Relaxed crystal structures

Ca3Ni4Si4 (Immm), relaxed in PBEsol:
{"group": "Immm", "cell": {"a": 4.096, "b": 3.957, "c": 22.771}, "sites": [["Ca", "2a", 0, 0, 0], ["Ca", "4j", 0.5, 0, 0.352], ["Ni", "4j", 0.5, 0, 0.1009], ["Ni", "4i", 0, 0, 0.248], ["Si", "4j", 0.5, 0, 0.2012], ["Si", "4i", 0, 0, 0.4484]]}

Ca3NiGe3 (C2/m), relaxed in r2SCAN:
{"group": "C2/m", "cell": {"a": 10.688, "b": 4.349, "c": 14.051, "beta": 110.72}, "sites": [["Ca", "4i", 0.0299, 0, 0.3847], ["Ca", "4i", 0.0994, 0, 0.9198], ["Ca", "4i", 0.2449, 0, 0.233], ["Ni", "4i", 0.2549, 0, 0.5978], ["Ge", "4i", 0.3503, 0, 0.4587], ["Ge", "4i", 0.3909, 0, 0.9222], ["Ge", "4i", 0.4536, 0, 0.7595]]}

CaMg2NiGe3 (C2/m), relaxed in r2SCAN:
{"group": "C2/m", "cell": {"a": 10.173, "b": 4.201, "c": 13.142, "beta": 110.28}, "sites": [["Mg", "4i", 0.0285, 0, 0.3861], ["Ca", "4i", 0.1014, 0, 0.9119], ["Mg", "4i", 0.2422, 0, 0.2399], ["Ni", "4i", 0.249, 0, 0.5912], ["Ge", "4i", 0.3645, 0, 0.4589], ["Ge", "4i", 0.3886, 0, 0.9157], ["Ge", "4i", 0.4612, 0, 0.7475]]}

Ca4Ni3In16 (P4/mmm), relaxed in r2SCAN:
{"group": "P4/mmm", "cell": {"a": 6.618, "c": 12.206}, "sites": [["Ca", "4i", 0, 0.5, 0.1932], ["Ni", "1a", 0, 0, 0], ["Ni", "2e", 0, 0.5, 0.5], ["In", "2g", 0, 0, 0.2119], ["In", "2h", 0.5, 0.5, 0.2004], ["In", "4j", 0.2729, 0.2729, 0], ["In", "8r", 0.2503, 0.2503, 0.3811]]}

Ca4Ni3In16 (Pmm2), relaxed in r2SCAN:
{"group": "Pmm2", "cell": {"a": 4.415, "b": 7.301, "c": 16.601}, "sites": [["Ca", "1a", 0, 0, 0.12], ["Ca", "1b", 0, 0.5, 0.8741], ["Ca", "1c", 0.5, 0, 0.619], ["Ca", "1d", 0.5, 0.5, 0.3736], ["Ni", "1b", 0, 0.5, 0.2224], ["Ni", "1c", 0.5, 0, 0.27], ["Ni", "1d", 0.5, 0.5, 0.725], ["In", "1a", 0, 0, 0.9124], ["In", "1b", 0, 0.5, 0.0681], ["In", "1c", 0.5, 0, 0.4239], ["In", "1d", 0.5, 0.5, 0.5703], ["In", "2g", 0, 0.2022, 0.3087], ["In", "2g", 0, 0.296, 0.6871], ["In", "2h", 0.5, 0.1986, 0.8089], ["In", "2h", 0.5, 0.2992, 0.1851], ["In", "2g", 0, 0.2482, 0.4982], ["In", "2h", 0.5, 0.2405, -0.0038]]}
